Relaxed point defects in Li2AlGaSi4As8 (P-4)

Each is one defect in a periodic cell, named by the atoms that it adds and removes. Nearby atoms may have rearranged, and its site needn't be the most stable one. Unless it was free, the lattice is the bulk crystal's, which may come from another functional.

As in place of one Li atom (Al4As33Ga4Li7Si16, charge +4), loosely relaxed in r2SCAN:
64
Lattice="-11.2694 0 0 0 -11.2694 0 -5.6347 -5.6347 10.8764" pbc="T T T"
Si -2.822 -8.479 0.004
Si -8.446 -8.419 0
Al -11.245 -5.609 0.014
Si -8.47 -2.731 0.044
Al -0.019 -0.005 0.009
Al -5.711 -11.195 0.062
Al -5.549 -5.694 0.074
Si -2.796 -2.901 0.059
As -9.854 -9.766 1.342
As -1.404 -7.134 1.339
As -4.193 -9.797 1.41
As -7.063 -7.113 1.405
As -4.216 -4.159 1.432
As -9.813 -4.142 1.397
As -7.037 -1.479 1.409
As -1.438 -1.487 1.393
Li -2.825 -11.298 2.735
Li -8.472 -11.247 2.669
Si -5.633 -8.457 2.722
Si -11.265 -8.449 2.678
Li -2.781 -5.67 2.688
Li -8.426 -5.617 2.731
Si -11.259 -2.813 2.721
Si -5.635 -2.817 2.751
As -9.927 -12.618 4.028
As -12.601 -9.867 4.003
As -6.985 -9.901 4.024
As -9.942 -7.012 4.001
As -4.307 -6.994 4.019
As -12.607 -4.261 4.024
As -4.321 -12.644 4.059
As -6.963 -4.239 4.064
Ga -2.9 -8.54 5.338
Ga -8.381 -8.351 5.343
Si -11.336 -11.278 5.394
Si -5.659 -11.273 5.448
Si -11.204 -5.608 5.396
Si -5.621 -5.624 5.444
Ga -8.459 -2.807 5.41
Ga -2.81 -2.813 5.393
As -12.638 -12.628 6.8
As -7.075 -12.587 6.834
As -9.781 -9.971 6.777
As -4.284 -9.911 6.818
As -6.98 -6.992 6.822
As -12.741 -6.938 6.78
As -9.894 -4.275 6.808
As -4.17 -4.331 6.81
Si -14.086 -11.273 8.015
Si -8.442 -5.628 8.022
As -11.253 -8.453 8.144
Li -11.262 -14.083 8.154
Li -5.629 -8.455 8.193
Li -5.6 -14.104 8.26
Si -8.425 -11.306 8.278
Si -14.098 -5.604 8.266
As -7.203 -15.565 9.493
As -12.744 -15.429 9.491
As -9.799 -12.726 9.504
As -15.332 -12.574 9.502
As -12.777 -9.899 9.517
As -7.108 -9.831 9.505
As -15.432 -7.054 9.497
As -9.753 -6.997 9.523

As in place of one Li atom (Al4As33Ga4Li7Si16, charge -2), loosely relaxed in r2SCAN:
64
Lattice="-11.2694 0 0 0 -11.2694 0 -5.6347 -5.6347 10.8764" pbc="T T T"
Si -2.868 -8.432 0.007
Al -11.264 -5.687 0.011
Si -2.694 -3.126 0.294
As -9.948 -9.791 1.348
As -4.33 -9.745 1.339
As -7.133 -7.11 1.343
As -7.027 -1.539 1.292
As -1.453 -7.122 1.405
As -9.793 -4.228 1.385
As -4.306 -4.366 1.485
As -1.286 -1.656 1.547
Li -8.413 -11.252 2.572
Li -2.857 -11.308 2.557
Si -11.328 -8.478 2.736
Si -5.694 -8.403 2.695
Si -5.648 -2.856 2.691
Li -8.456 -5.689 2.78
Li -2.81 -5.696 2.825
Si -11.099 -2.889 2.82
As -9.876 -12.564 4.016
As -4.33 -12.647 4.001
As -12.668 -9.932 4.025
As -7.03 -9.856 4.018
As -12.582 -4.231 4.049
As -7.001 -4.22 4.049
As -10.006 -7.038 4.067
As -4.393 -7.013 4.081
Ga -2.84 -14.073 5.418
Ga -8.436 -13.99 5.392
Si -5.679 -11.254 5.401
Ga -2.88 -8.476 5.415
Si -11.266 -11.256 5.453
Ga -8.524 -8.477 5.479
Si -11.315 -5.619 5.471
Si -5.717 -5.631 5.48
As -9.903 -4.164 6.698
As -12.691 -12.603 6.822
As -7.035 -12.577 6.837
As -4.295 -9.945 6.82
As -4.274 -4.302 6.82
As -10.021 -9.846 6.938
As -12.701 -7.043 6.859
As -7.151 -6.941 6.858
Si -8.516 -11.255 8.136
Si -8.732 -5.647 8.091
Li -11.332 -14.121 8.179
Li -5.658 -14.08 8.168
Si -14.091 -11.237 8.159
Li -5.723 -8.449 8.171
Si -14.137 -5.657 8.155
As -10.581 -7.041 8.58
As -12.71 -9.72 9.338
As -7.238 -15.429 9.429
As -12.845 -15.497 9.517
As -15.442 -12.679 9.459
As -9.828 -12.68 9.471
As -7.129 -9.93 9.52
As -15.488 -7.058 9.499
As -8.918 -6.703 10.446
Al -11.254 -5.769 10.668
Al -11.37 -11.256 10.793
Si -14.104 -8.498 10.828
Si -14.173 -14.094 10.867
Al -5.795 -5.665 10.861

As in place of one Li atom (Al4As33Ga4Li7Si16, charge +3, atomic moments summing to 0.5 μB), relaxed in r2SCAN:
64
Lattice="-11.2694 0 0 0 -11.2694 0 -5.6347 -5.6347 10.8764" pbc="T T T"
Al -0.008 -11.264 0.012
Si -2.812 -8.463 0
Si -8.457 -8.432 0.003
Al -11.255 -5.62 0.004
Si -8.478 -2.749 0.04
Al -5.698 -11.199 0.055
Al -5.57 -5.683 0.06
Si -2.795 -2.874 0.05
As -9.846 -9.776 1.372
As -4.191 -9.79 1.398
As -7.058 -7.121 1.397
As -1.411 -7.123 1.357
As -9.822 -4.148 1.389
As -4.218 -4.149 1.418
As -7.041 -1.482 1.402
As -1.423 -1.49 1.394
Li -8.464 -11.263 2.697
Li -2.824 -11.296 2.723
Si -5.627 -8.457 2.714
Si -11.267 -8.447 2.687
Li -2.794 -5.653 2.695
Li -8.422 -5.618 2.72
Si -11.261 -2.822 2.72
Si -5.635 -2.815 2.747
As -9.941 -12.637 4.032
As -12.604 -9.873 4.006
As -6.971 -9.891 4.021
As -9.94 -7.005 4.003
As -4.306 -7 4.02
As -12.606 -4.258 4.034
As -4.316 -12.644 4.058
As -6.964 -4.238 4.063
Ga -8.378 -8.356 5.342
Ga -8.458 -14.073 5.42
Si -11.333 -11.288 5.397
Si -5.655 -11.268 5.446
Ga -2.89 -8.533 5.352
Si -11.208 -5.609 5.407
Si -5.619 -5.628 5.441
Ga -2.811 -2.817 5.407
As -9.774 -9.986 6.724
As -12.65 -12.622 6.818
As -7.056 -12.591 6.833
As -4.278 -9.921 6.827
As -6.984 -6.982 6.828
As -12.739 -6.936 6.756
As -9.882 -4.28 6.823
As -4.188 -4.326 6.812
Si -14.115 -11.297 8.064
Si -8.414 -5.604 8.067
Li -11.263 -14.084 8.161
Li -5.608 -14.105 8.181
Si -8.43 -11.295 8.234
As -11.246 -8.46 8.159
Li -5.629 -8.454 8.191
Si -14.095 -5.612 8.233
As -7.143 -15.507 9.491
As -12.754 -15.441 9.489
As -9.791 -12.709 9.495
As -15.394 -12.646 9.492
As -7.12 -9.831 9.497
As -15.429 -7.048 9.494
As -12.832 -9.932 9.556
As -9.713 -6.943 9.561

As in place of one Li atom (Al4As33Ga4Li7Si16, charge +1, atomic moments summing to 0.4 μB), loosely relaxed in r2SCAN:
64
Lattice="-11.2694 0 0 0 -11.2694 0 -5.6347 -5.6347 10.8764" pbc="T T T"
Al -11.268 -11.241 0.024
Si -8.471 -8.449 0.005
Si -2.784 -8.446 0.004
Al -5.585 -5.67 0.044
Al -11.263 -5.63 0.016
Si -8.497 -2.772 0.06
As -9.828 -9.784 1.415
As -4.195 -9.792 1.364
As -7.045 -7.136 1.384
As -1.413 -7.108 1.403
As -9.857 -4.134 1.417
As -4.202 -4.116 1.366
As -7.015 -1.482 1.369
As -1.424 -1.485 1.378
Li -8.436 -11.293 2.716
Li -2.813 -11.272 2.712
Si -5.618 -8.469 2.697
Si -11.257 -8.443 2.719
Li -8.43 -5.631 2.705
Li -2.809 -5.613 2.705
Si -11.29 -2.808 2.741
Si -5.621 -2.816 2.727
As -9.955 -12.638 4.044
As -4.292 -12.648 4.046
As -12.594 -9.87 4.034
As -6.962 -9.873 4.021
As -9.929 -7.004 4.04
As -4.299 -7.012 4.005
As -6.963 -4.236 4.04
As -12.6 -4.254 4.073
Ga -14.072 -14.086 5.44
Ga -8.449 -14.065 5.414
Si -11.3 -11.269 5.435
Si -5.641 -11.265 5.426
Ga -2.859 -8.498 5.381
Ga -8.366 -8.372 5.394
Si -5.608 -5.626 5.419
Si -11.201 -5.601 5.455
As -9.738 -9.992 6.727
As -12.767 -6.888 6.746
As -7.027 -12.589 6.81
As -4.266 -9.935 6.822
As -6.964 -6.939 6.835
As -9.833 -4.27 6.845
As -4.222 -4.315 6.817
As -12.656 -12.6 6.852
Li -5.623 -14.085 8.081
Si -14.178 -11.34 8.128
As -11.534 -8.683 8.088
Si -8.355 -5.566 8.15
Li -11.255 -14.087 8.175
Si -8.399 -11.281 8.194
Li -5.62 -8.449 8.178
Si -14.11 -5.601 8.211
As -9.707 -6.967 9.437
As -12.762 -15.455 9.494
As -7.043 -15.41 9.488
As -15.488 -12.74 9.488
As -9.762 -12.691 9.488
As -7.1 -9.831 9.498
As -15.432 -7.04 9.506
As -12.971 -10.029 9.651
Al -11.252 -16.883 10.846
Si -8.44 -8.428 10.852

As in place of one Li atom (Al4As33Ga4Li7Si16, charge -1, atomic moments summing to 0.5 μB), loosely relaxed in r2SCAN:
64
Lattice="-11.2694 0 0 0 -11.2694 0 -5.6347 -5.6347 10.8764" pbc="T T T"
Si -8.504 -8.461 0.004
Al -5.758 -11.274 0.187
Si -2.825 -2.983 0.248
As -9.921 -9.8 1.355
As -4.281 -9.687 1.43
As -7.116 -7.092 1.359
As -1.456 -7.14 1.361
As -9.836 -4.218 1.364
As -7.159 -1.585 1.423
As -4.325 -4.306 1.479
As -1.346 -1.581 1.466
Li -2.862 -11.303 2.622
Li -8.475 -11.241 2.678
Si -11.321 -8.473 2.71
Si -5.666 -8.35 2.738
Si -5.685 -2.864 2.749
Li -2.803 -5.684 2.752
Li -8.457 -5.646 2.764
Si -11.177 -2.869 2.759
As -4.345 -12.658 4.024
As -9.924 -12.626 4.029
As -12.661 -9.92 4.016
As -6.988 -9.851 3.999
As -9.992 -7.031 4.029
As -12.608 -4.239 4.027
As -4.323 -6.988 4.089
As -6.997 -4.242 4.112
Ga -8.46 -14.017 5.443
Si -11.304 -11.293 5.423
Si -5.673 -11.246 5.417
Ga -8.476 -8.46 5.414
Ga -2.852 -8.492 5.436
Si -11.295 -5.616 5.433
Ga -2.828 -2.808 5.419
Si -5.636 -5.624 5.493
As -12.698 -12.61 6.83
As -7.058 -12.543 6.845
As -9.978 -9.867 6.831
As -4.286 -9.948 6.836
As -7.059 -6.98 6.806
As -9.917 -4.225 6.755
As -12.638 -7.026 6.855
As -4.206 -4.307 6.85
Si -8.666 -5.751 8.018
Li -5.648 -14.075 8.135
Li -11.316 -14.109 8.182
Si -14.097 -11.254 8.168
Si -8.524 -11.218 8.152
Li -5.694 -8.461 8.188
Si -14.083 -5.675 8.189
As -10.364 -7.465 8.299
As -12.71 -9.735 9.341
As -7.211 -15.471 9.366
As -12.772 -15.52 9.54
As -15.442 -12.699 9.467
As -9.829 -12.669 9.468
As -7.197 -9.838 9.535
As -15.459 -7.061 9.5
As -9.26 -6.581 10.377
Si -8.481 -14.094 10.829
Al -11.364 -11.248 10.803
Si -14.116 -8.519 10.825
Al -5.743 -5.625 10.827
Al -5.663 -11.296 10.863

Li in place of one As atom (Al4As31Ga4Li9Si16, charge +2), loosely relaxed in r2SCAN:
64
Lattice="-11.2694 0 0 0 -11.2694 0 -5.6347 -5.6347 10.8764" pbc="T T T"
Al -11.23 -11.272 0.032
Si -8.451 -2.768 0.026
Si -2.818 -2.832 0.001
As -7.052 -7.151 1.332
As -4.212 -9.828 1.362
As -1.423 -7.145 1.358
As -9.828 -4.15 1.369
As -4.218 -4.168 1.385
As -1.412 -1.493 1.361
As -9.753 -9.844 1.477
As -7.08 -1.421 1.454
Si -5.708 -8.551 2.633
Li -2.815 -11.299 2.695
Si -11.288 -8.498 2.679
Li -8.425 -5.664 2.666
Li -2.821 -5.676 2.734
Si -11.232 -2.79 2.678
Si -5.649 -2.836 2.692
Li -7.979 -10.879 3.144
As -4.283 -12.711 4.009
As -9.879 -12.587 3.979
As -12.619 -9.897 4.022
As -4.393 -7.109 4.023
As -10.049 -6.935 3.958
As -6.999 -4.25 4.009
As -12.598 -4.185 4.011
Li -5.926 -8.75 5.315
Si -11.305 -11.31 5.391
Ga -2.807 -8.484 5.418
Si -11.34 -5.591 5.429
Si -5.662 -5.607 5.402
Ga -8.506 -2.851 5.391
Ga -14.083 -2.838 5.442
Si -5.583 -11.449 5.451
Ga -8.855 -8.169 5.636
As -7.072 -12.658 6.804
As -12.666 -12.626 6.83
As -9.839 -10.03 6.762
As -4.241 -10.01 6.809
As -12.68 -6.982 6.805
As -7.048 -6.965 6.832
As -9.901 -4.314 6.819
As -4.253 -4.324 6.81
Li -11.231 -8.479 8.083
Si -14.093 -5.653 8.142
Li -11.272 -14.108 8.173
Li -5.615 -14.115 8.165
Si -14.056 -11.294 8.185
Si -8.417 -11.293 8.18
Li -5.613 -8.486 8.184
Si -8.497 -5.63 8.197
As -12.774 -15.495 9.464
As -7.134 -15.498 9.507
As -15.422 -12.701 9.486
As -9.797 -12.686 9.47
As -7.12 -9.852 9.492
As -12.742 -9.797 9.486
As -15.425 -7.051 9.479
As -9.804 -7.089 9.483
Al -11.267 -11.248 10.848
Si -14.098 -14.119 10.866
Si -8.478 -14.084 10.863
Al -16.891 -11.274 10.873
Al -11.29 -5.655 10.859

Li in place of one As atom (Al4As31Ga4Li9Si16, charge +4), loosely relaxed in r2SCAN:
64
Lattice="-11.2694 0 0 0 -11.2694 0 -5.6347 -5.6347 10.8764" pbc="T T T"
Si -2.407 -3.406 0.383
Li -3.971 -0.999 0.408
Al -6.359 -10.616 0.615
As -4.43 -4.035 1.148
As -6.865 -1.62 1.171
As -9.871 -9.8 1.3
As -7.075 -7.164 1.349
As -1.393 -7.164 1.294
As -4.199 -9.74 1.448
As -9.835 -4.138 1.392
As -1.384 -1.574 1.428
Li -2.807 -5.574 2.514
Li -8.408 -11.357 2.557
Si -11.273 -8.485 2.671
Li -8.415 -5.634 2.668
Li -2.752 -11.262 2.776
Si -5.618 -8.387 2.776
Si -11.21 -2.846 2.811
Si -5.616 -2.784 2.81
As -6.954 -9.923 3.944
As -9.933 -7.021 3.929
As -9.904 -12.566 4.01
As -4.248 -12.644 4.043
As -12.582 -9.858 4.041
As -4.235 -6.94 3.998
As -12.631 -4.273 4.006
As -6.966 -4.248 4.015
Ga -8.405 -13.991 5.339
Ga -8.491 -8.493 5.286
Si -11.288 -5.701 5.344
Si -5.621 -11.28 5.41
Ga -14.048 -8.417 5.419
Si -5.571 -5.586 5.396
Ga -14.056 -2.832 5.449
Si -11.252 -11.216 5.45
As -6.995 -7.027 6.679
As -9.952 -4.236 6.659
As -6.965 -12.663 6.827
As -12.632 -12.591 6.803
As -9.844 -9.87 6.84
As -4.261 -9.9 6.761
As -12.581 -6.999 6.859
As -4.259 -4.261 6.857
Si -8.262 -5.379 7.657
Li -11.263 -14.105 8.134
Si -14.118 -11.265 8.057
Si -8.433 -11.306 8.068
Li -5.621 -8.422 8.131
Si -14.076 -5.652 8.095
Li -5.796 -14.285 8.329
Li -11.145 -8.368 8.329
As -12.852 -15.391 9.428
As -15.484 -12.673 9.375
As -9.787 -12.693 9.391
As -12.782 -9.864 9.412
As -7.054 -9.923 9.407
As -15.381 -7.081 9.423
As -7.494 -15.904 9.661
Al -11.366 -11.392 10.741
Si -14.191 -14.026 10.79
Si -8.521 -14.049 10.825
Si -14.119 -8.501 10.812
Al -16.845 -5.753 10.838
Al -16.828 -11.294 10.852

Li in place of one As atom (Al4As31Ga4Li9Si16, charge -2), loosely relaxed in r2SCAN:
64
Lattice="-11.2694 0 0 0 -11.2694 0 -5.6347 -5.6347 10.8764" pbc="T T T"
Al -5.618 -11.264 0
Al -0.003 -5.607 0.003
Si -2.8 -2.82 -0.001
Al -11.211 -11.236 0.087
Si -8.441 -2.766 0.068
As -4.191 -9.749 1.298
As -7.028 -7.08 1.281
As -1.406 -7.132 1.37
As -4.204 -4.162 1.372
As -9.838 -4.139 1.415
As -1.404 -1.485 1.404
As -9.713 -9.803 1.52
As -7.065 -1.389 1.495
Si -5.869 -8.685 2.567
Li -2.886 -11.282 2.699
Si -11.262 -8.448 2.731
Li -8.463 -5.716 2.72
Si -5.622 -2.827 2.715
Li -2.829 -5.681 2.779
Si -11.222 -2.773 2.754
Li -7.679 -10.579 3.328
As -4.462 -7.138 3.946
As -9.866 -12.544 4.03
As -12.615 -9.903 4.027
As -6.988 -4.253 4.017
As -4.318 -12.701 4.074
As -10.01 -7.011 4.089
As -12.585 -4.195 4.071
Li -5.998 -8.851 5.093
Ga -8.5 -8.723 5.145
Si -5.814 -11.331 5.325
Ga -2.885 -8.493 5.385
Si -5.686 -5.689 5.407
Si -11.31 -5.633 5.447
Ga -8.472 -2.822 5.445
Ga -2.854 -2.838 5.429
Si -11.304 -11.291 5.48
As -7.12 -7.021 6.731
As -4.299 -10.028 6.772
As -12.718 -6.994 6.799
As -4.267 -4.369 6.786
As -9.895 -4.318 6.848
As -7.029 -12.698 6.883
As -12.698 -12.639 6.858
As -9.945 -9.963 6.859
Si -8.47 -11.302 8.108
Li -11.274 -8.419 8.146
Li -5.636 -8.436 8.128
Si -8.412 -5.658 8.146
Li -11.276 -14.105 8.202
Li -5.582 -14.131 8.157
Si -14.097 -11.239 8.159
Si -14.12 -5.667 8.153
As -12.803 -15.5 9.485
As -7.056 -15.497 9.492
As -15.441 -12.659 9.474
As -9.759 -12.688 9.474
As -7.138 -9.853 9.462
As -12.779 -9.78 9.49
As -15.439 -7.057 9.532
As -9.768 -7.058 9.485
Si -8.406 -14.092 10.828
Al -11.254 -11.241 10.815
Si -14.106 -14.054 10.875

Li in place of one As atom (Al4As31Ga4Li9Si16, charge +1, atomic moments summing to 0.5 μB), relaxed in r2SCAN:
64
Lattice="-11.2694 0 0 0 -11.2694 0 -5.6347 -5.6347 10.8764" pbc="T T T"
Si -8.44 -2.77 0.026
Si -2.81 -2.836 0.011
Al -11.224 -11.272 0.051
As -7.057 -7.1 1.294
As -4.258 -9.787 1.376
As -1.417 -7.143 1.35
As -4.209 -4.176 1.386
As -9.829 -4.146 1.366
As -1.406 -1.494 1.383
As -9.735 -9.831 1.477
As -7.073 -1.422 1.463
Si -5.845 -8.576 2.649
Li -2.846 -11.287 2.684
Si -11.285 -8.497 2.677
Li -8.427 -5.655 2.67
Si -11.212 -2.784 2.7
Si -5.631 -2.835 2.702
Li -2.815 -5.683 2.755
Li -7.913 -10.821 3.173
As -4.295 -12.699 4.026
As -9.849 -12.575 3.99
As -12.619 -9.897 4.016
As -4.429 -7.121 3.988
As -10.047 -6.936 3.961
As -12.587 -4.179 4.023
As -6.994 -4.245 4.016
Li -5.957 -8.795 5.274
Si -5.676 -11.404 5.407
Si -11.3 -11.308 5.391
Ga -2.841 -8.484 5.401
Si -11.335 -5.593 5.435
Si -5.654 -5.623 5.391
Ga -8.479 -2.836 5.426
Ga -2.828 -2.824 5.428
Ga -8.827 -8.196 5.602
As -12.658 -12.628 6.829
As -9.827 -10.035 6.762
As -4.244 -10.026 6.789
As -12.686 -6.992 6.794
As -7.042 -6.981 6.824
As -9.891 -4.326 6.826
As -4.248 -4.333 6.8
As -7.021 -12.711 6.863
Li -11.225 -8.473 8.075
Si -14.092 -5.655 8.138
Li -5.607 -14.169 8.208
Li -11.268 -14.112 8.173
Si -14.059 -11.278 8.168
Si -8.395 -11.319 8.164
Li -5.591 -8.494 8.17
Si -8.491 -5.649 8.203
As -12.778 -15.493 9.467
As -7.143 -15.52 9.533
As -15.426 -12.689 9.465
As -9.79 -12.684 9.463
As -12.742 -9.791 9.466
As -7.119 -9.847 9.482
As -9.808 -7.097 9.498
As -15.422 -7.048 9.489
Al -11.26 -11.24 10.831
Si -14.099 -14.087 10.858
Si -8.493 -14.089 10.874
Al -16.891 -11.268 10.861
Al -11.286 -5.643 10.872

Li in place of one As atom (Al4As31Ga4Li9Si16, charge +3, atomic moments summing to 0.4 μB), loosely relaxed in r2SCAN:
64
Lattice="-11.2694 0 0 0 -11.2694 0 -5.6347 -5.6347 10.8764" pbc="T T T"
Al -6.251 -10.76 0.392
Si -2.186 -3.612 0.576
Li -3.989 -1.34 0.683
As -4.404 -4.029 1.136
As -9.879 -9.776 1.312
As -1.442 -7.145 1.316
As -6.974 -1.586 1.269
As -4.216 -9.808 1.366
As -7.059 -7.163 1.353
As -9.876 -4.134 1.366
As -1.38 -1.531 1.384
Li -2.868 -5.55 2.537
Li -8.423 -11.285 2.593
Li -8.442 -5.634 2.64
Si -11.289 -8.458 2.671
Si -5.624 -8.448 2.74
Li -2.739 -11.252 2.765
Si -11.223 -2.791 2.78
Si -5.611 -2.831 2.778
As -9.936 -7.015 3.944
As -9.909 -12.553 4.026
As -4.267 -12.649 4.016
As -6.973 -9.911 3.987
As -12.588 -9.845 4.042
As -4.252 -6.996 3.992
As -6.992 -4.259 4.002
As -12.628 -4.244 3.991
Ga -8.396 -13.983 5.336
Ga -8.488 -8.478 5.327
Si -11.292 -5.674 5.343
Si -5.627 -11.272 5.406
Ga -14.051 -8.425 5.433
Si -5.596 -5.615 5.369
Ga -14.058 -2.822 5.424
Si -11.268 -11.208 5.457
As -7.009 -7.011 6.708
As -9.945 -4.227 6.664
As -12.649 -12.59 6.802
As -6.966 -12.649 6.819
As -4.262 -9.906 6.768
As -4.265 -4.281 6.802
As -9.859 -9.878 6.85
As -12.585 -6.982 6.857
Si -8.269 -5.371 7.702
Li -11.26 -14.084 8.123
Si -14.116 -11.257 8.073
Si -8.432 -11.302 8.078
Li -5.621 -8.417 8.124
Si -14.1 -5.646 8.078
Li -5.717 -14.221 8.255
Li -11.136 -8.358 8.339
As -12.882 -15.364 9.377
As -15.471 -12.655 9.41
As -9.788 -12.69 9.406
As -12.774 -9.856 9.418
As -7.068 -9.891 9.363
As -15.387 -7.07 9.43
As -7.328 -15.732 9.561
Si -8.501 -14.07 10.813
Si -14.178 -14.017 10.815
Al -11.344 -11.36 10.771
Al -5.634 -11.27 10.828
Si -14.12 -8.503 10.814
Al -16.848 -5.713 10.833

Li in place of one As atom (Al4As31Ga4Li9Si16, charge -1, atomic moments summing to 0.5 μB), relaxed in r2SCAN:
64
Lattice="-11.2694 0 0 0 -11.2694 0 -5.6347 -5.6347 10.8764" pbc="T T T"
Al -5.641 -11.267 0.005
Si -2.803 -2.832 0.005
Al -11.22 -11.259 0.087
Si -8.435 -2.76 0.052
As -1.416 -7.148 1.347
As -7.062 -7.044 1.265
As -4.272 -9.743 1.359
As -4.203 -4.172 1.379
As -9.84 -4.14 1.382
As -1.411 -1.494 1.41
As -9.716 -9.816 1.511
As -7.068 -1.397 1.495
Si -5.92 -8.573 2.625
Li -2.892 -11.277 2.692
Si -11.28 -8.474 2.701
Li -8.461 -5.667 2.702
Si -11.215 -2.784 2.737
Si -5.617 -2.829 2.717
Li -2.81 -5.681 2.765
Li -7.719 -10.614 3.35
As -9.85 -12.563 4.01
As -12.618 -9.908 4.02
As -4.444 -7.121 3.964
As -10.038 -6.973 4.012
As -6.986 -4.248 4.022
As -4.311 -12.701 4.069
As -12.58 -4.198 4.06
Li -5.972 -8.85 5.166
Ga -8.537 -8.51 5.216
Si -5.802 -11.358 5.348
Si -11.287 -11.3 5.437
Ga -2.875 -8.503 5.395
Si -5.662 -5.653 5.406
Ga -8.465 -2.824 5.45
Ga -2.841 -2.829 5.43
Si -11.318 -5.631 5.45
As -12.668 -12.631 6.846
As -9.857 -9.979 6.778
As -4.279 -10.045 6.777
As -12.712 -7.001 6.8
As -7.072 -7.012 6.757
As -9.89 -4.333 6.838
As -4.258 -4.344 6.804
As -7.003 -12.737 6.904
Si -8.433 -11.324 8.114
Li -5.609 -8.466 8.144
Li -11.235 -8.447 8.089
Si -14.111 -5.661 8.149
Li -5.604 -14.176 8.224
Li -11.273 -14.117 8.184
Si -14.077 -11.251 8.158
Si -8.454 -5.679 8.164
As -12.795 -15.497 9.479
As -7.119 -15.536 9.529
As -15.433 -12.67 9.463
As -9.784 -12.685 9.461
As -7.136 -9.854 9.462
As -12.759 -9.775 9.465
As -15.433 -7.051 9.519
As -9.796 -7.083 9.498
Al -11.254 -11.226 10.809
Si -14.107 -14.062 10.868
Si -8.474 -14.099 10.853
Al -5.636 -11.255 10.861

Li in place of one Ga atom (Al4As32Ga3Li9Si16, charge -1, atomic moments summing to 0.5 μB), relaxed in r2SCAN:
64
Lattice="-11.2694 0 0 0 -11.2694 0 -5.6347 -5.6347 10.8764" pbc="T T T"
Si -8.463 -8.449 0.032
Si -2.825 -8.44 0.007
Al -5.643 -5.647 0.002
Si -8.44 -2.796 0.002
As -1.412 -1.503 1.345
As -9.879 -9.767 1.403
As -4.192 -9.784 1.392
As -7.043 -7.139 1.413
As -1.43 -7.116 1.373
As -9.827 -4.162 1.381
As -4.222 -4.14 1.362
As -7.038 -1.466 1.397
Li -2.801 -11.294 2.701
Li -8.462 -11.236 2.745
Si -11.295 -8.416 2.75
Li -2.831 -5.631 2.704
Si -11.272 -2.826 2.698
Si -5.627 -2.82 2.727
Si -5.619 -8.481 2.762
Li -8.478 -5.683 2.769
As -4.278 -12.675 4.042
As -9.967 -12.649 4.03
As -6.95 -4.253 4.04
As -12.621 -4.226 4.024
As -12.628 -9.887 4.052
As -6.919 -9.903 4.075
As -9.992 -7.051 4.09
As -4.302 -6.998 4.065
Si -5.616 -11.286 5.425
Ga -14.086 -8.439 5.448
Si -11.278 -5.626 5.388
Ga -14.075 -2.818 5.431
Ga -8.458 -2.819 5.409
Si -11.303 -11.29 5.472
Li -8.438 -8.424 5.461
Si -5.623 -5.607 5.495
As -9.847 -10.011 6.749
As -12.677 -12.638 6.844
As -7.013 -12.637 6.815
As -4.249 -9.933 6.84
As -12.641 -6.958 6.83
As -7.006 -6.918 6.801
As -9.893 -4.288 6.801
As -4.208 -4.267 6.836
Si -14.085 -11.266 8.149
Si -8.494 -11.314 8.121
Li -11.203 -8.475 8.102
Si -8.422 -5.615 8.102
Li -11.278 -14.114 8.179
Li -5.622 -14.083 8.194
Li -5.671 -8.432 8.151
Si -14.076 -5.633 8.152
As -12.775 -15.481 9.516
As -7.146 -15.469 9.488
As -15.407 -12.669 9.507
As -9.797 -12.712 9.495
As -7.161 -9.867 9.452
As -12.736 -9.833 9.468
As -15.415 -7.048 9.483
As -9.769 -7.031 9.451
Si -8.462 -8.452 10.842
Al -11.248 -16.892 10.874
Al -5.641 -16.883 10.861
Al -5.653 -11.254 10.87

Li in place of one Si atom (Al4As32Ga4Li9Si15, charge -3), relaxed in r2SCAN:
64
Lattice="-11.2694 0 0 0 -11.2694 0 -5.6347 -5.6347 10.8764" pbc="T T T"
Li -8.451 -8.484 0.048
Al -5.65 -5.637 0.046
Si -8.454 -2.819 0.01
Al -11.254 -11.253 0.05
As -9.943 -9.808 1.395
As -4.212 -9.774 1.368
As -6.978 -7.093 1.368
As -1.433 -7.134 1.371
As -9.844 -4.174 1.395
As -4.215 -4.125 1.374
As -7.053 -1.468 1.385
As -1.411 -1.519 1.364
Li -2.824 -11.297 2.678
Li -8.498 -11.234 2.7
Si -11.326 -8.565 2.686
Si -5.595 -8.337 2.669
Li -8.396 -5.68 2.708
Li -2.804 -5.615 2.693
Si -11.257 -2.829 2.717
Si -5.643 -2.808 2.714
As -6.929 -9.829 3.977
As -9.992 -7.059 3.979
As -4.311 -12.652 4.056
As -9.951 -12.649 4.058
As -12.677 -9.898 4.075
As -4.252 -6.997 4.068
As -12.599 -4.235 4.062
As -6.958 -4.236 4.059
Ga -8.453 -14.078 5.433
Si -5.642 -11.222 5.426
Ga -8.456 -8.447 5.367
Ga -2.828 -8.447 5.45
Si -11.267 -5.673 5.429
Ga -14.088 -14.082 5.484
Si -11.312 -11.273 5.454
Si -5.6 -5.625 5.454
As -7.011 -12.6 6.813
As -9.865 -9.938 6.804
As -4.264 -9.886 6.822
As -12.631 -7.029 6.811
As -7.03 -6.978 6.806
As -9.876 -4.311 6.807
As -12.689 -12.58 6.888
As -4.203 -4.336 6.883
Si -8.443 -11.277 8.142
Si -8.446 -5.635 8.142
Li -11.293 -14.144 8.189
Li -5.589 -14.043 8.189
Si -14.185 -11.248 8.191
Li -11.233 -8.466 8.191
Li -5.659 -8.447 8.2
Si -13.979 -5.672 8.187
As -12.756 -15.539 9.481
As -7.116 -15.484 9.467
As -9.796 -12.674 9.465
As -15.414 -12.639 9.5
As -7.144 -9.857 9.509
As -12.771 -9.834 9.486
As -15.409 -7.054 9.493
As -9.753 -7.048 9.502
Al -5.608 -11.306 10.817
Al -11.29 -5.602 10.804
Si -8.458 -14.087 10.855
Si -8.45 -8.456 10.875
